Relaxed surfaces of CoZn2 (P-3m1)

Miller indices refer to the conventional cell with roughly a = 2.6 Å, c = 6.5 Å. A slab's termination, or an adsorbate's site, needn't be the most stable one. Unless it was free, the lattice is the bulk crystal's, which may come from another functional.

A (0001) slab (2 Co and 4 Zn atoms, net moment 3.1 μB), relaxed in r2SCAN:
6
Lattice="2.6327 0 0 -1.3164 2.28 0 0 0 24.4741" pbc="T T F"
Zn 1.316 0.76 6.948
Co 0 0 9.044
Zn 0 1.52 11.083
Zn 1.316 0.76 13.391
Co 0 0 15.43
Zn 0 1.52 17.526

A (0001) slab with O added as an adsorbate (14 Co, 1 O and 28 Zn atoms, net moment 23.1 μB), relaxed in r2SCAN with the first 21 atoms held:
43
Lattice="-1.3164 6.84 0 -6.5818 2.28 0 0 0 24.4741" pbc="T T F"
Zn -1.316 0.76 5.698
Zn -5.265 3.04 5.698
Zn -2.633 3.04 5.698
Zn -6.582 5.32 5.698
Zn -3.949 5.32 5.698
Zn -1.316 5.32 5.698
Zn -5.265 7.6 5.698
Co 0 0 7.794
Co -3.949 2.28 7.794
Co -1.316 2.28 7.794
Co -5.265 4.56 7.794
Co -2.633 4.56 7.794
Co -6.582 6.84 7.794
Co -3.949 6.84 7.794
Zn -2.633 1.52 9.833
Zn -6.582 3.8 9.833
Zn -3.949 3.8 9.833
Zn -1.316 3.8 9.833
Zn -5.265 6.08 9.833
Zn -2.633 6.08 9.833
Zn -6.582 8.36 9.833
Zn -2.615 3.062 12.15
Zn -6.577 5.306 12.114
Zn -3.972 5.325 12.149
Zn -1.329 5.326 12.113
Zn -5.252 7.611 12.114
Zn -1.314 0.761 12.164
Zn -5.253 3.018 12.15
Co -6.579 6.842 14.113
Co -3.849 2.26 14.189
Co -1.29 2.254 14.237
Co -5.328 4.49 14.19
Co -2.659 4.656 14.188
Co -1.348 6.836 14.237
Co -3.935 6.874 14.237
Zn -1.319 3.889 16.187
Zn -5.337 6.033 16.187
Zn -6.501 8.322 16.187
Zn -3.946 3.801 16.28
Zn -2.679 1.591 16.406
Zn -6.495 3.809 16.406
Zn -2.667 6.004 16.404
O -1.314 0.76 17.462

A (0001) slab with O added as an adsorbate (14 Co, 1 O and 28 Zn atoms, net moment 23 μB), relaxed in r2SCAN with the first 21 atoms held:
43
Lattice="-1.3164 6.84 0 -6.5818 2.28 0 0 0 24.4741" pbc="T T F"
Zn -1.316 0.76 5.698
Zn -5.265 3.04 5.698
Zn -2.633 3.04 5.698
Zn -6.582 5.32 5.698
Zn -3.949 5.32 5.698
Zn -1.316 5.32 5.698
Zn -5.265 7.6 5.698
Co 0 0 7.794
Co -3.949 2.28 7.794
Co -1.316 2.28 7.794
Co -5.265 4.56 7.794
Co -2.633 4.56 7.794
Co -6.582 6.84 7.794
Co -3.949 6.84 7.794
Zn -2.633 1.52 9.833
Zn -6.582 3.8 9.833
Zn -3.949 3.8 9.833
Zn -1.316 3.8 9.833
Zn -5.265 6.08 9.833
Zn -2.633 6.08 9.833
Zn -6.582 8.36 9.833
Zn -1.314 0.76 12.093
Zn -5.239 3.034 12.146
Zn -2.634 3.038 12.093
Zn -6.583 5.322 12.093
Zn -1.324 5.346 12.146
Zn -5.284 7.58 12.146
Zn -3.949 5.32 12.231
Co -0.023 0.095 14.188
Co -3.855 2.253 14.188
Co -1.316 2.28 14.21
Co -2.562 4.442 14.183
Co -5.403 4.557 14.183
Co -6.653 6.772 14.188
Co -3.882 6.961 14.183
Zn -4.007 3.832 16.174
Zn -2.632 6.014 16.174
Zn -5.209 6.114 16.174
Zn -6.582 8.36 16.235
Zn -2.736 1.489 16.432
Zn -6.503 3.726 16.432
Zn -1.292 3.905 16.432
O -1.316 2.28 17.429
